Relaxed structures: Pm-3m ScRh3(110) on P63/mcm Zr5Ge3(10-10)

2 cells of ScRh3(110) on 1 of Zr5Ge3(10-10), with [1-10] along [0001]; the film is strained by +3.6% and +1.7% in the plane and −1.7% along its normal. The learned potential PET-MAD placed the film on the substrate, for up to three pairs of terminations. DFT then relaxed up to 6 Å on each side of the interface, with the rest of the substrate held and the rest of the film rigid, and the same atoms of each slab alone.

The interface (12 Ge, 30 Rh, 10 Sc and 20 Zr atoms), relaxed in r2SCAN+rVV10:
72
Lattice="5.5944 0 0 0 8.0616 0 0 0 40.32" pbc="T T F"
Zr 1.394 2.218 7.401
Ge 4.195 3.056 7.368
Ge 1.401 5.006 7.368
Zr 4.193 5.842 7.402
Zr 4.196 0.999 9.09
Zr 1.398 7.061 9.091
Zr 0 4.031 9.695
Zr 2.797 4.029 9.696
Ge 1.399 1.563 10.029
Ge 4.197 6.497 10.03
Ge 4.197 2.457 11.606
Ge 1.401 5.602 11.608
Zr 0 0 11.989
Zr 2.797 0 11.989
Zr 1.399 3.007 12.544
Zr 4.196 5.054 12.544
Ge 1.399 0.904 14.317
Zr 4.196 1.984 14.317
Zr 1.399 6.078 14.317
Ge 4.196 7.157 14.317
Zr 1.399 3.004 16.089
Zr 4.199 5.036 16.069
Zr 0.001 0.013 16.628
Zr 2.796 0.013 16.628
Ge 1.401 5.542 16.991
Ge 4.194 2.487 17.071
Ge 4.191 6.419 18.514
Ge 1.393 1.654 18.625
Zr 2.811 4.069 19.165
Zr 5.591 4.076 19.151
Zr 1.393 7.081 19.273
Zr 4.188 0.835 19.541
Rh 0.107 2.224 20.996
Rh 2.633 2.212 20.989
Rh 2.925 6.304 21.001
Rh 5.419 6.299 20.981
Rh 4.163 4.149 22.107
Rh 4.166 0.326 22.284
Sc 1.364 0.173 22.419
Sc 1.369 4.331 22.375
Rh 2.756 6.284 23.644
Rh 5.564 6.282 23.637
Rh 2.764 2.279 23.67
Rh 5.564 2.279 23.672
Sc 4.164 4.295 24.927
Rh 1.367 0.24 25.04
Sc 4.164 0.246 24.978
Rh 1.366 4.295 25.023
Rh 2.765 2.267 26.349
Rh 5.563 2.265 26.349
Rh 2.765 6.297 26.349
Rh 5.563 6.296 26.349
Sc 1.366 0.25 27.701
Rh 4.163 0.25 27.701
Sc 1.366 4.28 27.701
Rh 4.163 4.281 27.701
Rh 2.763 2.264 29.057
Rh 5.566 2.265 29.058
Rh 2.763 6.295 29.057
Rh 5.566 6.296 29.058
Rh 1.367 0.248 30.414
Sc 4.161 0.251 30.351
Rh 1.367 4.279 30.414
Sc 4.161 4.281 30.351
Rh 2.781 2.264 31.759
Rh 5.55 2.265 31.758
Rh 2.781 6.295 31.759
Rh 5.55 6.296 31.758
Rh 4.173 0.246 32.919
Rh 4.173 4.277 32.919
Sc 1.374 0.252 32.965
Sc 1.374 4.283 32.965

The strained slab of Pm-3m ScRh3(110) alone (30 Rh and 10 Sc atoms), relaxed in r2SCAN+rVV10:
40
Lattice="5.5944 0 0 0 8.0616 0 0 0 25.6" pbc="T T F"
Rh 2.792 2.273 6.877
Rh 5.53 2.274 6.877
Rh 2.792 6.303 6.877
Rh 5.529 6.304 6.877
Rh 4.161 0.258 8.033
Rh 4.161 4.288 8.033
Sc 1.363 0.259 8.061
Sc 1.363 4.291 8.06
Rh 2.735 2.274 9.438
Rh 5.586 2.274 9.438
Rh 2.736 6.305 9.438
Rh 5.585 6.305 9.438
Sc 4.161 0.26 10.748
Sc 4.162 4.29 10.748
Rh 1.364 0.258 10.791
Rh 1.365 4.289 10.79
Rh 2.763 2.275 12.116
Rh 5.561 2.273 12.116
Rh 2.763 6.306 12.116
Rh 5.561 6.304 12.116
Sc 1.365 0.258 13.468
Rh 4.162 0.258 13.468
Sc 1.365 4.289 13.468
Rh 4.162 4.289 13.468
Rh 2.761 2.273 14.824
Rh 5.564 2.273 14.825
Rh 2.761 6.303 14.824
Rh 5.564 6.304 14.825
Sc 4.159 0.259 16.118
Sc 4.159 4.29 16.118
Rh 1.365 0.256 16.182
Rh 1.365 4.287 16.182
Rh 2.779 2.272 17.526
Rh 5.548 2.273 17.525
Rh 2.779 6.303 17.526
Rh 5.548 6.304 17.525
Sc 1.373 0.261 18.732
Rh 4.171 0.254 18.686
Sc 1.373 4.291 18.732
Rh 4.171 4.285 18.686

The interface (12 Ge, 30 Rh, 10 Sc and 20 Zr atoms), relaxed in r2SCAN+rVV10:
72
Lattice="5.5944 0 0 0 8.0616 0 0 0 38.4" pbc="T T F"
Zr 4.196 1.087 6.514
Zr 1.399 6.982 6.513
Zr 2.801 4.033 6.911
Zr 5.593 4.032 6.91
Ge 1.402 1.574 7.169
Ge 4.201 6.493 7.174
Ge 4.196 2.502 8.898
Ge 1.4 5.562 8.899
Zr 0 0.003 9.197
Zr 2.797 0.001 9.198
Zr 1.398 2.999 9.805
Zr 4.195 5.065 9.806
Ge 1.399 0.904 11.56
Zr 4.196 1.984 11.56
Zr 1.399 6.078 11.56
Ge 4.196 7.157 11.56
Zr 1.399 3.007 13.333
Zr 4.196 5.054 13.333
Zr 2.801 8.045 13.87
Zr 5.592 8.045 13.87
Ge 4.197 2.471 14.275
Ge 1.399 5.59 14.303
Ge 1.4 1.593 15.747
Ge 4.198 6.451 15.833
Zr 2.804 4.018 16.281
Zr 5.59 4.017 16.284
Zr 4.198 0.947 16.704
Zr 1.401 7.164 16.815
Zr 1.402 2.105 18.405
Ge 1.403 5.105 18.421
Zr 4.2 6.179 18.643
Ge 4.2 2.526 18.755
Rh 2.864 0.275 19.583
Rh 5.543 0.272 19.584
Rh 2.856 4.084 20.012
Rh 5.546 4.083 20.013
Sc 1.407 6.328 21.097
Rh 4.205 2.039 21.24
Rh 4.205 6.218 21.249
Sc 1.408 2.092 21.465
Rh 0.015 0.09 22.563
Rh 2.801 0.09 22.564
Rh 0.047 4.19 22.617
Rh 2.772 4.19 22.618
Sc 4.207 2.142 23.907
Rh 1.409 6.173 23.925
Sc 4.207 6.166 23.938
Rh 1.41 2.138 24.011
Rh 0.01 0.122 25.289
Rh 2.807 0.123 25.289
Rh 0.01 4.153 25.289
Rh 2.807 4.154 25.289
Sc 1.408 2.137 26.642
Rh 4.205 2.138 26.642
Sc 1.408 6.168 26.642
Rh 4.205 6.168 26.642
Rh 0.013 0.122 27.999
Rh 2.804 0.121 27.998
Rh 0.013 4.152 27.999
Rh 2.804 4.152 27.998
Sc 4.202 2.138 29.292
Sc 4.202 6.169 29.292
Rh 1.409 2.135 29.355
Rh 1.409 6.166 29.355
Rh 2.823 0.121 30.699
Rh 5.591 0.122 30.698
Rh 2.823 4.152 30.699
Rh 5.591 4.153 30.698
Sc 1.416 2.14 31.906
Rh 4.215 2.134 31.86
Sc 1.416 6.171 31.906
Rh 4.215 6.165 31.86

The interface (12 Ge, 30 Rh, 10 Sc and 20 Zr atoms), relaxed in r2SCAN+rVV10:
72
Lattice="5.5944 0 0 0 8.0616 0 0 0 40.32" pbc="T T F"
Ge 4.195 2.456 7.188
Ge 1.397 5.614 7.188
Zr 0 0.009 7.538
Zr 2.799 0.002 7.538
Zr 4.196 5.054 8.042
Zr 1.401 3.02 8.054
Ge 1.399 0.918 9.853
Zr 4.194 2.017 9.898
Zr 1.397 6.045 9.897
Ge 4.197 7.144 9.851
Zr 1.397 3.014 11.635
Zr 4.194 5.05 11.634
Zr 0 0 12.199
Zr 2.797 0 12.199
Ge 4.196 2.468 12.579
Ge 1.399 5.594 12.579
Ge 1.399 1.563 14.146
Ge 4.196 6.498 14.146
Zr 0 4.031 14.526
Zr 2.797 4.031 14.526
Zr 4.194 1.021 15.085
Zr 1.398 7.043 15.089
Zr 1.397 2.049 16.775
Zr 4.198 6.041 16.8
Ge 4.192 3.113 16.912
Ge 1.402 4.966 16.921
Zr 4.223 1.153 18.919
Zr 1.422 6.932 18.938
Ge 1.43 1.517 19.298
Zr 0.004 4.004 19.357
Zr 2.788 4.045 19.376
Ge 4.225 6.538 19.368
Rh 0.015 1.957 21.171
Rh 2.867 1.961 21.165
Rh 0.121 5.977 21.165
Rh 2.767 5.996 21.182
Rh 1.446 4 22.357
Rh 1.446 8.049 22.414
Sc 4.246 8.001 22.504
Sc 4.241 4.005 22.569
Rh 0.028 1.988 23.842
Rh 2.866 1.987 23.838
Rh 0.053 6.035 23.846
Rh 2.843 6.034 23.851
Sc 1.447 4 25.116
Sc 1.447 8.046 25.13
Rh 4.243 4.004 25.205
Rh 4.244 8.03 25.202
Rh 0.046 1.988 26.526
Rh 2.844 1.987 26.526
Rh 0.046 6.019 26.526
Rh 2.844 6.017 26.526
Rh 1.444 4.002 27.878
Sc 4.241 4.002 27.878
Rh 1.444 8.033 27.878
Sc 4.241 8.033 27.878
Rh 0.043 1.986 29.234
Rh 2.846 1.986 29.236
Rh 0.043 6.017 29.234
Rh 2.846 6.017 29.236
Sc 1.441 4.003 30.529
Sc 1.441 8.034 30.529
Rh 4.242 4 30.592
Rh 4.242 8.031 30.592
Rh 0.062 1.986 31.936
Rh 2.83 1.987 31.935
Rh 0.062 6.016 31.936
Rh 2.83 6.017 31.935
Rh 1.454 3.999 33.097
Sc 4.25 4.005 33.142
Rh 1.454 8.029 33.097
Sc 4.25 8.035 33.142
